Relaxed point defects in AsP2B3 (Cmc21)

Each is one defect in a periodic cell, named by the atoms that it adds and removes. Nearby atoms may have rearranged, and its site needn't be the most stable one. Unless it was free, the lattice is the bulk crystal's, which may come from another functional.

One interstitial P atom (As12B36P25, charge -3), loosely relaxed in r2SCAN:
73
Lattice="-9.7413 0 0 -4.8707 -8.4364 0 0 0 10.772" pbc="T T T"
As -4.856 -3.733 0.028
P -6.57 -0.867 0.109
B -6.556 -6.513 1.933
B -11.426 -3.704 1.926
B -8.043 -3.703 1.946
B -9.731 -6.643 2.049
B -12.911 -6.515 1.965
B -6.606 -0.863 2.048
B -3.17 -0.896 1.96
B -4.859 -3.835 2.092
B -9.738 -1.008 2.07
P -8.077 -7.496 2.649
P -11.366 -7.492 2.705
As -4.866 -7.472 2.688
As -9.729 -4.668 2.67
P -6.509 -4.708 2.654
P -3.203 -4.693 2.661
P -8.109 -1.885 2.702
P -1.619 -1.885 2.66
As -4.867 -1.842 2.719
B -8.004 -7.533 4.611
B -6.57 -4.753 4.617
B -3.14 -4.748 4.635
B -1.653 -1.916 4.634
B -11.402 -7.542 4.68
B -9.733 -4.608 4.748
B -8.028 -1.927 4.677
B -4.848 -7.417 4.767
B -4.824 -1.803 4.807
As -4.861 -3.84 5.311
P -3.171 -0.896 5.32
P -12.947 -6.561 5.384
As -9.71 -6.588 5.377
P -6.5 -6.553 5.357
P -11.378 -3.739 5.355
P -8.094 -3.749 5.36
As -9.719 -0.952 5.388
P -6.484 -0.944 5.4
B -2.953 -0.83 7.231
B -6.577 -6.522 7.345
B -4.778 -4.158 7.262
B -11.413 -3.718 7.325
B -8.024 -3.705 7.346
B -6.683 -0.837 7.342
B -12.868 -6.584 7.362
B -9.714 -0.999 7.444
B -9.714 -6.685 7.456
P -3.776 -2.459 7.743
P -8.065 -7.55 8.038
As -4.853 -7.484 8.05
P -3.17 -4.811 8.017
As -9.703 -4.691 8.042
P -6.462 -4.697 8.023
P -1.528 -1.86 8.034
P -8.148 -1.848 8.04
P -11.359 -7.531 8.062
As -5.649 -2.044 8.54
B -8.031 -7.53 10.02
B -6.532 -4.702 10.018
B -3.178 -4.716 10.012
B -8.054 -1.891 10.041
B -1.696 -1.886 10.002
B -11.431 -7.515 10.064
B -4.864 -7.414 10.133
B -9.73 -4.594 10.115
B -4.948 -1.689 10.373
As -9.733 -6.561 10.747
P -12.98 -6.527 10.749
P -6.501 -6.537 10.721
P -11.382 -3.725 10.694
P -8.097 -3.725 10.72
P -3.246 -0.903 10.739
As -9.756 -0.946 10.768

One interstitial P atom (As12B36P25, charge +2, atomic moments summing to 0.5 μB), loosely relaxed in r2SCAN:
73
Lattice="-9.7413 0 0 -4.8707 -8.4364 0 0 0 10.772" pbc="T T T"
As -9.717 -6.581 0.022
P -11.335 -3.718 0.017
P -8.136 -3.721 0.022
As -9.745 -1.016 0.026
P -6.507 -0.936 0.006
P -3.227 -0.928 0.004
P -12.849 -6.628 0.08
P -6.591 -6.623 0.06
As -4.824 -3.64 0.116
B -12.899 -6.539 2.039
B -6.557 -6.519 2.026
B -11.422 -3.706 1.994
B -8.059 -3.714 1.998
B -6.559 -0.902 1.99
B -3.179 -0.905 1.988
B -9.729 -6.645 2.087
B -4.861 -3.83 2.147
B -9.736 -1.021 2.091
P -11.352 -7.521 2.71
P -8.1 -7.514 2.7
As -4.863 -7.489 2.714
As -9.743 -4.678 2.707
P -6.51 -4.692 2.705
P -3.209 -4.699 2.706
P -8.096 -1.88 2.693
P -1.631 -1.882 2.696
As -4.869 -1.844 2.724
B -11.412 -7.537 4.689
B -8.05 -7.54 4.681
B -6.559 -4.715 4.686
B -3.173 -4.726 4.688
B -8.045 -1.911 4.671
B -1.687 -1.907 4.678
B -4.869 -7.419 4.783
B -9.746 -4.613 4.767
B -4.87 -1.787 4.787
P -12.966 -6.555 5.373
As -9.733 -6.576 5.4
P -6.515 -6.553 5.367
As -4.867 -3.756 5.388
P -11.375 -3.737 5.37
P -8.122 -3.733 5.358
As -9.738 -0.961 5.385
P -6.512 -0.93 5.384
P -3.232 -0.926 5.382
B -6.586 -6.524 7.349
B -11.412 -3.699 7.347
B -8.104 -3.7 7.322
B -12.91 -6.539 7.357
B -6.568 -0.897 7.366
B -3.18 -0.904 7.365
B -9.739 -6.641 7.465
B -4.882 -3.797 7.458
B -9.748 -1.072 7.451
As -4.875 -7.544 8.018
P -6.57 -4.657 7.996
P -3.208 -4.678 8.024
P -11.364 -7.514 8.075
P -8.106 -7.512 8.066
As -9.749 -4.673 8.076
P -8.099 -1.888 8.063
P -1.64 -1.896 8.068
As -4.872 -1.842 8.078
P -4.916 -5.594 9.568
B -8.072 -7.565 10.045
B -6.632 -4.714 10.016
B -8.035 -1.919 10.049
B -11.364 -7.556 10.059
B -3.117 -4.751 10.073
B -9.732 -4.619 10.147
B -1.693 -1.918 10.052
B -4.862 -1.745 10.135
B -4.827 -7.445 10.208

One interstitial P atom (As12B36P25, charge -2, atomic moments summing to 0.4 μB), loosely relaxed in r2SCAN:
73
Lattice="-9.7413 0 0 -4.8707 -8.4364 0 0 0 10.772" pbc="T T T"
As -4.855 -3.74 0.029
P -6.582 -0.865 0.114
B -6.558 -6.515 1.934
B -11.424 -3.705 1.927
B -8.044 -3.704 1.947
B -9.734 -6.644 2.047
B -12.918 -6.519 1.964
B -3.175 -0.898 1.957
B -4.859 -3.839 2.088
B -9.74 -1.008 2.068
B -6.614 -0.859 2.051
P -8.085 -7.498 2.645
P -11.371 -7.489 2.705
As -4.869 -7.472 2.684
As -9.731 -4.671 2.667
P -6.507 -4.705 2.655
P -3.205 -4.695 2.658
P -8.113 -1.884 2.702
P -1.624 -1.886 2.655
As -4.877 -1.846 2.704
B -8.015 -7.533 4.612
B -6.557 -4.744 4.626
B -3.132 -4.747 4.632
B -1.652 -1.919 4.63
B -11.402 -7.542 4.679
B -9.724 -4.612 4.745
B -8.029 -1.926 4.675
B -4.849 -7.417 4.756
B -4.832 -1.805 4.785
As -4.843 -3.821 5.304
P -3.178 -0.906 5.309
P -12.948 -6.566 5.375
As -9.712 -6.588 5.376
P -6.499 -6.557 5.355
P -11.363 -3.744 5.35
P -8.089 -3.748 5.361
As -9.718 -0.95 5.378
P -6.482 -0.947 5.393
B -2.974 -0.849 7.221
B -6.572 -6.525 7.343
B -4.744 -4.063 7.28
B -11.384 -3.733 7.325
B -8.022 -3.708 7.346
B -6.674 -0.841 7.342
B -9.714 -6.686 7.449
B -12.879 -6.592 7.357
B -9.711 -0.995 7.431
P -3.767 -2.425 7.844
P -8.067 -7.547 8.034
P -3.155 -4.813 8.017
As -9.69 -4.699 8.045
P -6.455 -4.693 8.026
P -1.517 -1.871 8.029
P -8.155 -1.848 8.04
P -11.356 -7.53 8.063
As -4.856 -7.484 8.053
As -5.688 -2.056 8.562
B -8.036 -7.533 10.019
B -6.532 -4.704 10.021
B -3.173 -4.715 10.01
B -8.064 -1.888 10.045
B -1.695 -1.891 9.999
B -11.43 -7.515 10.063
B -4.865 -7.412 10.131
B -9.727 -4.598 10.116
B -4.965 -1.7 10.384
As -9.733 -6.565 10.747
P -12.98 -6.529 10.747
P -6.504 -6.54 10.72
P -11.377 -3.727 10.697
P -8.096 -3.724 10.722
P -3.249 -0.908 10.733
As -9.758 -0.941 10.771

One interstitial As atom (As13B36P24, charge +1), loosely relaxed in r2SCAN:
73
Lattice="-9.7413 0 0 -4.8707 -8.4364 0 0 0 10.772" pbc="T T T"
As -9.724 -6.56 0.021
P -8.084 -3.727 0.007
As -4.853 -3.745 0.009
As -9.724 -0.945 0.016
P -3.244 -0.903 0.004
B -12.915 -6.531 1.974
B -6.541 -6.521 1.972
B -11.432 -3.693 2.003
B -8.044 -3.709 1.997
B -6.552 -0.882 1.977
B -3.195 -0.877 1.978
B -9.729 -6.611 2.097
B -4.86 -3.811 2.062
B -9.73 -1.011 2.087
P -11.36 -7.494 2.686
P -8.086 -7.483 2.682
As -4.857 -7.481 2.701
P -6.476 -4.701 2.661
P -3.239 -4.697 2.651
As -9.739 -4.641 2.749
P -8.081 -1.874 2.683
P -1.648 -1.853 2.669
As -4.87 -1.844 2.7
B -6.44 -4.769 4.617
B -3.273 -4.806 4.596
B -1.756 -1.797 4.629
B -11.402 -7.517 4.668
B -8.019 -7.498 4.658
B -8.002 -1.932 4.664
B -4.836 -7.444 4.765
B -9.47 -4.728 4.797
B -4.87 -1.761 4.77
P -7.865 -3.793 5.339
P -12.962 -6.569 5.381
As -9.696 -6.618 5.407
P -6.461 -6.565 5.376
As -4.896 -3.76 5.396
P -2.374 -3.43 5.434
As -9.722 -0.97 5.394
P -6.506 -0.911 5.377
P -3.256 -0.827 5.376
As -10.109 -3.57 6.296
B -2.232 -3.413 7.28
B -12.895 -6.536 7.362
B -6.519 -6.526 7.368
B -7.878 -3.75 7.372
B -6.563 -0.894 7.366
B -3.206 -0.832 7.37
B -9.703 -6.716 7.458
B -4.857 -3.835 7.481
B -9.738 -1.033 7.466
P -11.354 -7.516 8.08
P -8.065 -7.494 8.085
As -4.837 -7.495 8.099
As -9.511 -4.838 8.139
P -6.42 -4.719 8.106
P -3.267 -4.734 8.112
P -8.077 -1.9 8.077
As -4.873 -1.843 8.085
P -1.701 -1.78 8.12
B -11.409 -7.519 10.065
B -8.031 -7.52 10.068
B -6.529 -4.717 10.08
B -3.167 -4.723 10.08
B -8.034 -1.908 10.065
B -1.694 -1.877 10.089
B -4.852 -7.414 10.164
B -9.727 -4.581 10.18
B -4.866 -1.78 10.154
P -12.962 -6.55 10.77
P -6.488 -6.549 10.769
P -11.373 -3.722 10.763
P -6.5 -0.916 10.764

One interstitial As atom (As13B36P24, charge +3), loosely relaxed in r2SCAN:
73
Lattice="-9.7413 0 0 -4.8707 -8.4364 0 0 0 10.772" pbc="T T T"
P -13.014 -8.393 1.425
B -6.612 -6.473 1.924
B -11.425 -3.685 1.948
B -8.063 -3.74 1.934
B -3.176 -0.867 1.949
B -9.708 -6.597 2.034
B -12.907 -6.464 2.036
B -4.873 -3.812 2.045
B -6.506 -0.911 1.97
B -9.748 -1.018 2.053
P -8.104 -7.481 2.672
P -6.503 -4.67 2.679
As -9.75 -4.65 2.69
P -3.223 -4.619 2.704
P -8.089 -1.98 2.734
As -4.815 -1.859 2.72
P -1.669 -1.875 2.69
P -11.279 -7.439 2.764
As -4.995 -7.389 2.801
B -11.423 -7.51 4.718
B -8.049 -7.513 4.655
B -6.556 -4.695 4.662
B -3.178 -4.689 4.677
B -8.045 -1.895 4.699
B -1.688 -1.882 4.668
B -4.875 -7.396 4.841
B -9.744 -4.583 4.754
B -4.863 -1.775 4.773
P -12.973 -6.513 5.39
As -9.724 -6.545 5.386
P -6.53 -6.519 5.38
P -11.375 -3.713 5.363
P -8.108 -3.73 5.37
As -4.873 -3.741 5.381
As -9.743 -0.941 5.396
P -6.5 -0.914 5.373
P -3.233 -0.895 5.369
B -11.428 -3.684 7.337
B -6.56 -0.882 7.349
B -3.186 -0.873 7.348
B -9.734 -6.613 7.449
B -12.926 -6.501 7.376
B -6.575 -6.493 7.358
B -4.877 -3.803 7.439
B -8.059 -3.701 7.353
B -9.741 -0.997 7.457
P -11.361 -7.493 8.03
P -8.102 -7.483 8.05
As -4.888 -7.46 8.048
P -3.231 -4.647 8.024
P -8.098 -1.868 8.035
P -1.645 -1.864 8.038
P -6.505 -4.671 8.05
As -9.75 -4.647 8.063
As -4.868 -1.839 8.051
B -11.345 -7.534 10.004
B -8.056 -7.515 10.031
B -6.558 -4.694 10.029
B -3.184 -4.562 9.986
B -8.044 -1.917 10.02
B -1.742 -1.907 10.013
B -4.95 -7.411 10.105
B -9.753 -4.582 10.127
B -4.835 -1.79 10.117
As -12.973 -6.456 10.661
As -9.718 -6.547 10.747
P -6.541 -6.524 10.725
P -11.38 -3.699 10.734
P -8.114 -3.733 10.731
As -9.798 -0.968 10.667
P -6.461 -0.939 10.678
P -3.241 -0.898 10.74
As -4.883 -3.729 10.752

One interstitial As atom (As13B36P24, charge -1), loosely relaxed in r2SCAN:
73
Lattice="-9.7413 0 0 -4.8707 -8.4364 0 0 0 10.772" pbc="T T T"
As -9.761 -6.592 0.002
P -11.418 -3.783 0.048
As -4.903 -3.788 0.02
P -3.293 -0.942 0.045
As -9.79 -0.979 0.051
B -12.91 -6.512 1.964
B -6.591 -6.518 1.961
B -11.438 -3.715 2.016
B -8.062 -3.729 1.956
B -6.564 -0.894 1.96
B -3.201 -0.905 2.014
B -9.746 -6.641 2.077
B -4.879 -3.842 2.087
B -9.743 -1.011 2.129
As -4.871 -7.429 2.635
P -8.077 -1.903 2.641
P -11.374 -7.507 2.681
P -8.113 -7.511 2.698
As -9.748 -4.668 2.717
P -6.521 -4.704 2.692
P -3.228 -4.686 2.706
As -4.886 -1.871 2.703
P -1.644 -1.882 2.736
B -7.864 -1.958 4.545
B -4.754 -7.121 4.595
B -8.047 -7.564 4.68
B -11.366 -7.492 4.663
B -6.58 -4.738 4.682
B -3.141 -4.655 4.683
B -1.882 -2.008 4.675
B -9.747 -4.563 4.79
B -4.9 -1.844 4.751
P -12.902 -6.412 5.349
As -8.758 -0.376 5.294
P -6.475 -6.599 5.372
As -9.7 -6.544 5.394
As -4.889 -3.787 5.399
P -11.405 -3.725 5.411
P -8.115 -3.699 5.375
P -3.372 -0.984 5.375
P -6.418 -0.945 5.362
As -1.016 -0.824 5.977
B -12.958 -6.546 7.348
B -6.62 -0.929 7.342
B -6.573 -6.565 7.363
B -11.486 -3.741 7.408
B -8.09 -3.73 7.365
B -3.26 -0.953 7.398
B -9.761 -6.661 7.459
B -4.906 -3.855 7.474
B -9.899 -1.132 7.746
P -11.406 -7.533 8.039
P -8.129 -7.543 8.063
As -4.898 -7.519 8.142
As -9.779 -4.694 8.089
P -6.539 -4.727 8.063
P -3.271 -4.73 8.089
P -8.163 -1.912 8.085
As -4.949 -1.892 8.116
P -1.765 -1.976 8.26
B -11.45 -7.547 10.035
B -6.589 -4.74 10.047
B -8.072 -7.565 10.056
B -3.211 -4.744 10.072
B -8.082 -1.932 10.074
B -4.897 -7.428 10.199
B -9.774 -4.62 10.161
B -1.782 -1.967 10.189
B -4.916 -1.819 10.18
P -12.99 -6.563 10.765
P -6.546 -6.564 10.759
P -8.132 -3.762 10.758
P -6.543 -0.937 10.759

One interstitial As atom (As13B36P24, charge -3), loosely relaxed in r2SCAN:
73
Lattice="-9.7413 0 0 -4.8707 -8.4364 0 0 0 10.772" pbc="T T T"
P -8.131 -3.74 0.033
As -9.776 -6.646 0.108
B -12.937 -6.52 1.949
B -6.579 -6.515 1.943
B -4.878 -3.815 2.023
B -11.454 -3.709 1.969
B -8.059 -3.7 2.003
B -9.754 -1.011 2.024
B -6.574 -0.883 1.957
B -3.199 -0.888 1.965
B -9.756 -6.658 2.139
P -6.492 -4.696 2.642
P -3.257 -4.687 2.643
P -11.391 -7.502 2.699
P -8.112 -7.496 2.702
As -4.884 -7.481 2.676
P -8.109 -1.855 2.658
P -1.652 -1.872 2.654
As -4.886 -1.849 2.69
As -9.761 -4.666 2.774
B -6.485 -4.711 4.586
B -3.241 -4.705 4.598
B -1.729 -1.876 4.623
B -8.017 -1.848 4.617
B -11.418 -7.488 4.686
B -8.07 -7.491 4.692
B -4.878 -7.432 4.763
B -4.882 -1.765 4.77
B -9.72 -4.463 5.046
P -11.549 -3.68 5.305
P -7.905 -3.644 5.288
P -12.988 -6.527 5.362
P -6.509 -6.528 5.358
As -4.88 -3.75 5.385
As -9.748 -0.982 5.385
P -6.507 -0.874 5.388
P -3.248 -0.89 5.376
As -9.755 -6.497 5.465
B -7.525 -3.381 7.097
As -9.733 -3.612 7.162
B -11.747 -3.539 7.22
B -6.59 -6.499 7.344
B -12.914 -6.494 7.353
B -3.21 -0.879 7.351
B -6.535 -0.814 7.369
B -9.76 -6.778 7.505
B -4.868 -3.857 7.461
B -9.749 -1.065 7.454
P -8.103 -7.56 8.046
As -4.874 -7.457 8.038
P -6.519 -4.662 8.03
P -3.225 -4.682 8.043
P -8.015 -1.805 8.017
As -4.878 -1.845 8.05
P -1.736 -1.838 8.037
P -11.383 -7.488 8.08
As -9.187 -5.198 8.571
B -8.059 -7.553 10.039
B -6.593 -4.704 10.018
B -3.19 -4.727 10.024
B -8.056 -1.935 10.016
B -1.711 -1.926 10.017
B -11.46 -7.54 10.055
B -4.892 -7.407 10.111
B -4.878 -1.782 10.128
B -9.787 -4.679 10.359
P -13.001 -6.55 10.736
P -6.53 -6.549 10.717
As -4.885 -3.752 10.736
As -9.756 -0.961 10.709
P -6.53 -0.939 10.742
P -3.246 -0.937 10.747
P -11.412 -3.757 10.755

One interstitial As atom (As13B36P24, charge +2, atomic moments summing to 0.5 μB), loosely relaxed in r2SCAN:
73
Lattice="-9.7413 0 0 -4.8707 -8.4364 0 0 0 10.772" pbc="T T T"
P -13.024 -8.381 1.715
B -6.638 -6.469 1.922
B -11.429 -3.691 1.941
B -8.067 -3.744 1.934
B -6.467 -0.936 1.944
B -3.17 -0.867 1.941
B -9.695 -6.58 2.034
B -12.888 -6.425 1.995
B -4.87 -3.815 2.038
B -9.786 -1.06 2.017
P -8.113 -7.483 2.674
P -6.505 -4.667 2.677
As -9.745 -4.644 2.688
P -3.221 -4.625 2.7
P -8.083 -1.991 2.734
As -4.801 -1.861 2.707
P -1.675 -1.885 2.684
P -11.255 -7.441 2.755
As -5.049 -7.377 2.81
B -11.416 -7.509 4.702
B -8.053 -7.508 4.659
B -6.557 -4.696 4.663
B -3.18 -4.685 4.672
B -8.046 -1.895 4.691
B -1.693 -1.888 4.661
B -4.884 -7.389 4.832
B -9.741 -4.582 4.754
B -4.859 -1.775 4.762
P -12.97 -6.516 5.374
As -9.73 -6.542 5.39
P -6.533 -6.517 5.388
P -11.374 -3.715 5.362
P -8.106 -3.725 5.374
As -4.875 -3.738 5.377
As -9.747 -0.938 5.381
P -6.499 -0.912 5.365
P -3.231 -0.895 5.363
B -11.426 -3.687 7.334
B -6.558 -0.884 7.346
B -3.181 -0.87 7.341
B -9.738 -6.612 7.448
B -12.923 -6.5 7.363
B -6.574 -6.496 7.362
B -4.878 -3.802 7.433
B -8.056 -3.692 7.356
B -9.742 -0.994 7.446
P -11.365 -7.495 8.035
P -3.233 -4.647 8.018
P -8.101 -1.86 8.046
P -1.644 -1.865 8.03
As -4.86 -1.838 8.043
P -8.107 -7.482 8.052
As -4.883 -7.46 8.052
P -6.508 -4.671 8.05
As -9.743 -4.645 8.062
B -11.356 -7.542 10.009
B -8.058 -7.511 10.033
B -6.559 -4.697 10.03
B -3.183 -4.583 9.977
B -8.047 -1.9 10.033
B -1.727 -1.905 10.002
B -4.941 -7.419 10.111
B -9.749 -4.582 10.126
B -4.842 -1.787 10.106
As -12.971 -6.466 10.671
As -9.727 -6.549 10.743
P -6.535 -6.529 10.722
P -11.383 -3.7 10.722
P -8.111 -3.725 10.728
As -4.878 -3.731 10.741
As -9.797 -0.967 10.683
P -6.459 -0.937 10.694
P -3.235 -0.901 10.727

One interstitial As atom (As13B36P24, charge -2, atomic moments summing to 0.5 μB), loosely relaxed in r2SCAN:
73
Lattice="-9.7413 0 0 -4.8707 -8.4364 0 0 0 10.772" pbc="T T T"
P -8.121 -3.728 0.029
As -9.773 -6.635 0.106
B -6.576 -6.511 1.947
B -12.936 -6.517 1.952
B -4.875 -3.809 2.025
B -11.448 -3.703 1.965
B -8.055 -3.693 1.997
B -9.752 -1.003 2.034
B -6.57 -0.877 1.96
B -3.198 -0.882 1.967
B -9.753 -6.644 2.138
P -6.49 -4.688 2.639
P -3.254 -4.682 2.636
P -1.65 -1.867 2.649
P -11.389 -7.495 2.695
P -8.11 -7.489 2.698
As -4.882 -7.474 2.677
P -8.105 -1.85 2.657
As -4.884 -1.844 2.687
As -9.753 -4.655 2.765
B -6.479 -4.709 4.59
B -3.251 -4.71 4.593
B -8.014 -1.85 4.618
B -1.73 -1.871 4.615
B -11.424 -7.491 4.678
B -8.067 -7.49 4.684
B -4.878 -7.428 4.758
B -4.88 -1.762 4.764
B -9.731 -4.49 5.103
P -11.574 -3.672 5.288
P -7.907 -3.655 5.274
P -12.99 -6.529 5.358
P -6.508 -6.528 5.355
As -4.871 -3.748 5.373
As -9.747 -0.976 5.377
P -6.51 -0.869 5.376
P -3.244 -0.885 5.366
As -9.76 -6.529 5.46
As -9.764 -3.743 7.079
B -11.737 -3.531 7.227
B -7.635 -3.417 7.15
B -12.915 -6.5 7.348
B -6.585 -6.503 7.342
B -3.196 -0.885 7.347
B -9.748 -1.023 7.45
B -6.548 -0.82 7.365
B -9.757 -6.814 7.501
B -4.863 -3.848 7.455
P -8.095 -7.574 8.048
As -4.873 -7.453 8.048
P -6.512 -4.667 8.042
P -3.232 -4.685 8.045
P -8.032 -1.792 8.034
P -1.713 -1.834 8.047
P -11.386 -7.498 8.083
As -4.877 -1.848 8.055
As -9.169 -5.242 8.574
B -8.058 -7.55 10.043
B -6.585 -4.699 10.025
B -3.188 -4.721 10.026
B -8.055 -1.917 10.029
B -1.708 -1.915 10.027
B -11.456 -7.536 10.059
B -4.889 -7.403 10.12
B -4.879 -1.781 10.131
B -9.775 -4.66 10.343
P -12.997 -6.544 10.739
P -6.529 -6.543 10.724
As -4.879 -3.749 10.74
As -9.755 -0.947 10.728
P -6.526 -0.93 10.748
P -11.407 -3.747 10.75
P -3.247 -0.931 10.755

One interstitial B atom (As12B37P24, charge +3), loosely relaxed in r2SCAN:
73
Lattice="-9.7413 0 0 -4.8707 -8.4364 0 0 0 10.772" pbc="T T T"
P -12.977 -6.556 0.006
As -9.738 -6.578 0.005
As -4.874 -3.769 0.02
P -11.392 -3.748 0.006
As -9.74 -0.954 0.016
P -6.519 -0.92 0.005
P -3.248 -0.928 0.01
B -12.928 -6.535 1.981
B -6.561 -6.525 1.974
B -11.443 -3.719 2
B -8.06 -3.717 1.977
B -6.571 -0.889 1.979
B -3.2 -0.908 2.002
B -9.742 -6.646 2.076
B -4.873 -3.831 2.079
B -9.75 -1.018 2.101
P -11.385 -7.508 2.691
P -8.104 -7.502 2.676
As -4.881 -7.483 2.699
As -9.745 -4.673 2.685
P -6.514 -4.699 2.684
P -3.248 -4.711 2.68
P -8.109 -1.888 2.682
As -4.903 -1.863 2.693
P -1.658 -1.894 2.706
B -11.435 -7.531 4.67
B -8.024 -7.488 4.652
B -3.206 -4.77 4.656
B -6.54 -4.713 4.665
B -9.685 -4.61 4.749
B -8.056 -1.918 4.658
B -1.68 -1.91 4.74
B -4.929 -1.794 4.75
B -4.881 -7.425 4.76
P -11.374 -3.858 5.328
P -3.344 -0.872 5.333
P -12.983 -6.571 5.386
As -9.741 -6.578 5.399
P -6.488 -6.532 5.384
P -8.068 -3.728 5.383
As -4.84 -3.749 5.417
As -9.691 -0.929 5.421
P -6.534 -0.914 5.383
B -2.322 -2.255 6.387
B -11.489 -3.69 7.334
B -3.209 -0.957 7.343
B -12.904 -6.503 7.366
B -6.548 -6.537 7.36
B -8.053 -3.694 7.361
B -6.531 -0.885 7.364
B -9.738 -6.638 7.457
B -4.891 -3.839 7.477
B -9.632 -0.948 7.478
P -11.375 -7.5 8.088
P -8.095 -7.508 8.072
As -4.848 -7.439 8.11
As -9.739 -4.654 8.085
P -6.537 -4.712 8.087
P -3.266 -4.691 8.1
P -8.052 -1.876 8.091
As -4.898 -1.89 8.122
P -1.497 -1.805 8.102
B -11.435 -7.532 10.066
B -8.058 -7.548 10.055
B -6.571 -4.724 10.064
B -3.195 -4.734 10.073
B -8.053 -1.918 10.066
B -1.712 -1.919 10.1
B -4.878 -7.42 10.17
B -9.759 -4.604 10.153
B -4.893 -1.8 10.172
P -6.51 -6.551 10.767
P -8.106 -3.737 10.768

One interstitial B atom (As12B37P24, charge +1), relaxed in r2SCAN:
73
Lattice="-9.7413 0 0 -4.8707 -8.4364 0 0 0 10.772" pbc="T T T"
P -12.979 -6.557 0.002
As -9.737 -6.574 0.003
As -4.881 -3.77 0.013
As -9.748 -0.959 0.01
B -12.93 -6.536 1.982
B -6.567 -6.526 1.982
B -11.45 -3.713 1.997
B -8.061 -3.717 1.984
B -6.575 -0.89 1.978
B -3.198 -0.915 2.001
B -9.742 -6.643 2.08
B -4.882 -3.835 2.079
B -9.757 -1.025 2.106
P -11.378 -7.508 2.689
P -8.102 -7.51 2.682
As -4.877 -7.483 2.7
As -9.748 -4.673 2.694
P -6.513 -4.702 2.69
P -3.246 -4.706 2.677
P -8.102 -1.883 2.683
As -4.898 -1.865 2.692
P -1.656 -1.896 2.729
B -11.425 -7.528 4.676
B -8.02 -7.524 4.666
B -6.56 -4.723 4.677
B -3.212 -4.745 4.657
B -8.022 -1.908 4.663
B -4.854 -7.395 4.763
B -9.712 -4.594 4.76
B -1.601 -1.863 4.793
B -4.917 -1.812 4.755
As -9.734 -6.576 5.397
P -6.496 -6.55 5.381
P -12.976 -6.548 5.382
P -11.411 -3.84 5.362
As -4.872 -3.765 5.401
P -8.096 -3.725 5.382
As -9.645 -0.895 5.402
P -6.515 -0.924 5.379
P -3.345 -0.918 5.374
B -2.32 -2.27 6.375
B -11.522 -3.736 7.337
B -12.919 -6.523 7.371
B -6.55 -6.527 7.367
B -8.054 -3.699 7.37
B -6.552 -0.889 7.369
B -3.252 -0.935 7.359
B -9.734 -6.633 7.464
B -4.888 -3.834 7.471
B -9.64 -0.953 7.461
P -1.514 -1.811 8.037
P -11.368 -7.501 8.079
P -8.079 -7.508 8.07
As -4.851 -7.456 8.103
P -6.52 -4.701 8.075
P -3.264 -4.713 8.084
As -9.742 -4.642 8.086
P -8.065 -1.872 8.085
As -4.902 -1.872 8.107
B -11.427 -7.528 10.065
B -8.046 -7.545 10.061
B -6.566 -4.723 10.063
B -3.19 -4.733 10.069
B -8.047 -1.913 10.068
B -1.707 -1.918 10.06
B -4.875 -7.419 10.171
B -9.749 -4.599 10.161
B -4.887 -1.798 10.173
P -6.515 -6.554 10.767
P -11.395 -3.745 10.763
P -8.111 -3.738 10.769
P -6.52 -0.923 10.771
P -3.248 -0.934 10.768

One interstitial B atom (As12B37P24, charge +2, atomic moments summing to 0.6 μB), loosely relaxed in r2SCAN:
73
Lattice="-9.7413 0 0 -4.8707 -8.4364 0 0 0 10.772" pbc="T T T"
P -12.979 -6.556 -0.001
As -9.741 -6.578 0.002
P -11.394 -3.753 0.001
As -4.877 -3.767 0.014
As -9.741 -0.953 0.017
P -3.255 -0.927 0.006
B -12.933 -6.537 1.979
B -6.565 -6.525 1.979
B -11.448 -3.72 2
B -8.061 -3.716 1.985
B -6.577 -0.893 1.978
B -3.204 -0.91 2.005
B -9.747 -6.645 2.079
B -4.881 -3.835 2.079
B -9.753 -1.021 2.108
P -11.383 -7.51 2.682
P -8.102 -7.502 2.672
As -4.878 -7.482 2.699
As -9.744 -4.675 2.686
P -6.512 -4.7 2.685
P -3.248 -4.708 2.673
P -8.104 -1.885 2.684
As -4.901 -1.866 2.686
P -1.657 -1.895 2.703
B -11.431 -7.531 4.668
B -8.024 -7.495 4.654
B -6.552 -4.719 4.67
B -3.207 -4.75 4.653
B -8.04 -1.915 4.664
B -1.652 -1.894 4.747
B -4.869 -7.41 4.764
B -9.687 -4.612 4.754
B -4.915 -1.806 4.75
P -11.378 -3.853 5.332
P -3.341 -0.88 5.341
P -12.98 -6.557 5.38
As -9.746 -6.584 5.398
P -6.495 -6.542 5.383
As -4.868 -3.764 5.402
P -8.085 -3.728 5.385
As -9.684 -0.92 5.41
P -6.522 -0.921 5.377
B -2.309 -2.258 6.379
B -11.484 -3.713 7.342
B -12.914 -6.513 7.368
B -6.551 -6.527 7.366
B -8.054 -3.699 7.37
B -6.547 -0.888 7.366
B -3.222 -0.933 7.357
B -9.741 -6.639 7.46
B -4.887 -3.836 7.472
B -9.654 -0.962 7.474
P -11.373 -7.502 8.08
P -8.085 -7.498 8.071
As -4.853 -7.45 8.109
As -9.731 -4.656 8.09
P -6.521 -4.703 8.084
P -3.258 -4.694 8.09
P -8.063 -1.875 8.09
As -4.892 -1.88 8.114
P -1.519 -1.816 8.103
B -11.429 -7.529 10.064
B -8.048 -7.545 10.061
B -6.564 -4.721 10.068
B -3.19 -4.731 10.071
B -8.048 -1.915 10.072
B -1.708 -1.917 10.107
B -4.876 -7.417 10.175
B -9.751 -4.601 10.164
B -4.886 -1.798 10.176
P -6.515 -6.552 10.766
P -8.11 -3.738 10.77
P -6.52 -0.921 10.77
